Relaxed crystal structures

Sr2Mn2O4Se (Pnma), relaxed in r2SCAN:
{"group": "Pnma", "cell": {"a": 9.435, "b": 10.341, "c": 6.287}, "sites": [["Sr", "8d", 0.13, 0.0495, 0.2309], ["Mn", "4c", 0.1169, 0.25, 0.7196], ["Mn", "4c", 0.3786, 0.25, 0.5359], ["O", "8d", 0.0235, 0.1286, 0.8942], ["O", "8d", 0.2304, 0.1267, 0.5733], ["Se", "4c", 0.3888, 0.25, 0.1013]]}

Ba3Sr3Mn4Cr2O18 (P321), relaxed in r2SCAN:
{"group": "P321", "cell": {"a": 9.7, "c": 4.846}, "sites": [["Sr", "3e", 0.3316, 0, 0], ["Ba", "3f", 0.6681, 0, 0.5], ["Cr", "2c", 0, 0, 0.2543], ["Mn", "2d", "1/3", "2/3", 0.3383], ["Mn", "2d", "1/3", "2/3", 0.8369], ["O", "3e", 0.8492, 0, 0], ["O", "3f", 0.1535, 0, 0.5], ["O", "6g", 0.1838, 0.6666, 0.089], ["O", "6g", 0.484, 0.666, 0.593]]}

BaSrMn2O6 (P31m), relaxed in r2SCAN:
{"group": "P31m", "cell": {"a": 9.701, "c": 4.846}, "sites": [["Ba", "3c", 0.3352, 0, 0], ["Sr", "3c", 0.6676, 0, 0.4875], ["Mn", "1a", 0, 0, 0.1575], ["Mn", "1a", 0, 0, 0.66], ["Mn", "2b", "1/3", "2/3", 0.319], ["Mn", "2b", "1/3", "2/3", 0.8193], ["O", "3c", 0.1494, 0, 0.4073], ["O", "3c", 0.8487, 0, 0.9034], ["O", "6d", 0.1828, 0.6673, 0.0742], ["O", "6d", 0.1839, 0.5163, 0.5705]]}

Tl2Sr3Mn4O12 (C2/m), relaxed in r2SCAN:
{"group": "C2/m", "cell": {"a": 21.236, "b": 5.714, "c": 4.865, "beta": 93.5}, "sites": [["Tl", "4i", 0.424, 0, 0.3446], ["Sr", "2a", 0, 0, 0], ["Sr", "4i", 0.2888, 0, 0.7618], ["Mn", "4i", 0.1403, 0, 0.3654], ["Mn", "4i", 0.1421, 0, 0.8646], ["O", "4i", 0.0726, 0, 0.5985], ["O", "4i", 0.2092, 0, 0.1311], ["O", "8j", 0.1063, 0.2207, 0.1035], ["O", "8j", 0.1768, 0.2195, 0.6203]]}

Ba4Sr5Mn8TiO27 (R-3m), relaxed in r2SCAN:
{"group": "R-3m", "cell": {"a": 5.582, "c": 63.955}, "sites": [["Ti", "3a", 0, 0, 0], ["Mn", "6c", 0, 0, 0.0388], ["Mn", "6c", 0, 0, 0.0764], ["Mn", "6c", 0, 0, 0.1137], ["Mn", "6c", 0, 0, 0.1515], ["Sr", "3b", 0, 0, 0.5], ["Sr", "6c", 0, 0, 0.2034], ["Sr", "6c", 0, 0, 0.4286], ["Ba", "6c", 0, 0, 0.2758], ["Ba", "6c", 0, 0, 0.3545], ["O", "9d", 0.5, 0, 0.5], ["O", "18h", 0.1513, 0.8487, 0.1321], ["O", "18h", 0.8476, 0.1524, 0.0951], ["O", "18h", 0.1514, 0.8486, 0.0577], ["O", "18h", 0.8476, 0.1524, 0.0201]]}

Ba4Sr5Mn8TiO27 (R3m), relaxed in r2SCAN:
{"group": "R3m", "cell": {"a": 5.598, "c": 64.24}, "sites": [["Ti", "3a", 0, 0, 0.1525], ["Mn", "3a", 0, 0, 0.1127], ["Mn", "3a", 0, 0, 0.075], ["Mn", "3a", 0, 0, 0.0374], ["Mn", "3a", 0, 0, -0.0001], ["Mn", "3a", 0, 0, 0.9624], ["Mn", "3a", 0, 0, 0.9249], ["Mn", "3a", 0, 0, 0.8874], ["Mn", "3a", 0, 0, 0.8496], ["Ba", "3a", 0, 0, 0.7958], ["Ba", "3a", 0, 0, 0.726], ["Ba", "3a", 0, 0, 0.6514], ["Ba", "3a", 0, 0, 0.5765], ["Sr", "3a", 0, 0, 0.5046], ["Sr", "3a", 0, 0, 0.4325], ["Sr", "3a", 0, 0, 0.3581], ["Sr", "3a", 0, 0, 0.2832], ["Sr", "3a", 0, 0, 0.2079], ["O", "9b", 0.8314, 0.1686, 0.1672], ["O", "9b", 0.1519, 0.8481, 0.1305], ["O", "9b", 0.849, 0.151, 0.0933], ["O", "9b", 0.151, 0.849, 0.0557], ["O", "9b", 0.8495, 0.1505, 0.0185], ["O", "9b", 0.151, 0.849, 0.9808], ["O", "9b", 0.8495, 0.1505, 0.9435], ["O", "9b", 0.1508, 0.8492, 0.9058], ["O", "9b", 0.8494, 0.1506, 0.8685]]}

BaSr2Mn2O6(SeO3) (P21), relaxed in r2SCAN:
{"group": "P2_1", "cell": {"a": 9.808, "b": 4.828, "c": 10.413, "beta": 120.37}, "sites": [["Sr", "2a", 0.0177, 0.6878, 0.3724], ["Sr", "2a", 0.3545, 0, 0.3574], ["Ba", "2a", 0.678, -0.005, 0.012], ["Mn", "2a", 0.6576, 0.3518, 0.3277], ["Mn", "2a", 0.6602, 0.8505, 0.3333], ["Se", "2a", 0.0249, 0.3175, 0.0997], ["O", "2a", 0.201, 0.4835, 0.2001], ["O", "2a", 0.8816, 0.499, 0.1107], ["O", "2a", 0.0529, 1.0498, 0.2173], ["O", "2a", 0.6769, 0.1112, 0.4794], ["O", "2a", 0.8004, 0.095, 0.318], ["O", "2a", 0.4985, 0.0987, 0.2007], ["O", "2a", 0.6292, 0.6075, 0.1782], ["O", "2a", 0.822, 0.5973, 0.4571], ["O", "2a", 0.5293, 0.6033, 0.3616]]}

Ba4Sr5Mn8GeO27 (R-3m), relaxed in r2SCAN:
{"group": "R-3m", "cell": {"a": 5.575, "c": 63.983}, "sites": [["Ge", "3a", 0, 0, 0], ["Mn", "6c", 0, 0, 0.0381], ["Mn", "6c", 0, 0, 0.0754], ["Mn", "6c", 0, 0, 0.1131], ["Mn", "6c", 0, 0, 0.1513], ["Sr", "3b", 0, 0, 0.5], ["Ba", "6c", 0, 0, 0.2045], ["Sr", "6c", 0, 0, 0.4244], ["Ba", "6c", 0, 0, 0.2782], ["Sr", "6c", 0, 0, 0.3512], ["O", "9d", 0.5, 0, 0.5], ["O", "18h", 0.1496, 0.8504, 0.1316], ["O", "18h", 0.8487, 0.1513, 0.0936], ["O", "18h", 0.1526, 0.8474, 0.0564], ["O", "18h", 0.8479, 0.1521, 0.0187]]}

Sr7Mn6O18(O2) (Amm2), relaxed in r2SCAN:
{"group": "Amm2", "cell": {"a": 5.449, "b": 31.903, "c": 4.816}, "sites": [["Sr", "2a", 0, 0, 0.52], ["Sr", "4e", 0.5, 0.0583, 0.0105], ["Sr", "4e", 0.5, 0.1517, 0.5405], ["Sr", "4d", 0, 0.2008, 0.0492], ["Mn", "4d", 0, 0.1021, 0.2036], ["Mn", "4d", 0, 0.102, 0.7015], ["Mn", "4e", 0.5, 0.2501, 0.3921], ["O", "2b", 0.5, 0, 0.3504], ["O", "2b", 0.5, 0, 0.6567], ["O", "4d", 0, 0.0554, -0.0506], ["O", "8f", 0.2306, 0.1253, -0.0511], ["O", "4d", 0, 0.1479, 0.4484], ["O", "8f", 0.231, 0.0799, 0.4502], ["O", "4e", 0.5, 0.2043, 0.1468], ["O", "8f", 0.269, 0.2271, 0.6458]]}

SrTeO4 (Pbcn), relaxed in r2SCAN:
{"group": "Pbcn", "cell": {"a": 5.6, "b": 13.15, "c": 5.029}, "sites": [["Sr", "4c", 0, 0.3337, 0.25], ["Te", "4c", 0, 0.0698, 0.25], ["O", "8d", 0.1874, 0.9577, 0.0724], ["O", "8d", 0.2143, 0.1667, 0.1315]]}

Ba4Sr5Mn8TiO27 (R3m), relaxed in r2SCAN+U:
{"group": "R3m", "cell": {"a": 5.604, "c": 64.725}, "sites": [["Ti", "3a", 0, 0, 0.1525], ["Mn", "3a", 0, 0, 0.1128], ["Mn", "3a", 0, 0, 0.075], ["Mn", "3a", 0, 0, 0.0374], ["Mn", "3a", 0, 0, 0.9999], ["Mn", "3a", 0, 0, 0.9623], ["Mn", "3a", 0, 0, 0.9248], ["Mn", "3a", 0, 0, 0.8872], ["Mn", "3a", 0, 0, 0.8494], ["Ba", "3a", 0, 0, 0.796], ["Ba", "3a", 0, 0, 0.7265], ["Ba", "3a", 0, 0, 0.6518], ["Ba", "3a", 0, 0, 0.5768], ["Sr", "3a", 0, 0, 0.5051], ["Sr", "3a", 0, 0, 0.433], ["Sr", "3a", 0, 0, 0.3586], ["Sr", "3a", 0, 0, 0.2836], ["Sr", "3a", 0, 0, 0.208], ["O", "9b", 0.8314, 0.1686, 0.1671], ["O", "9b", 0.1516, 0.8484, 0.1305], ["O", "9b", 0.8492, 0.1508, 0.0934], ["O", "9b", 0.1508, 0.8492, 0.0558], ["O", "9b", 0.8498, 0.1502, 0.0185], ["O", "9b", 0.1508, 0.8492, 0.9807], ["O", "9b", 0.8498, 0.1502, 0.9434], ["O", "9b", 0.1505, 0.8495, 0.9056], ["O", "9b", 0.8496, 0.1504, 0.8683]]}
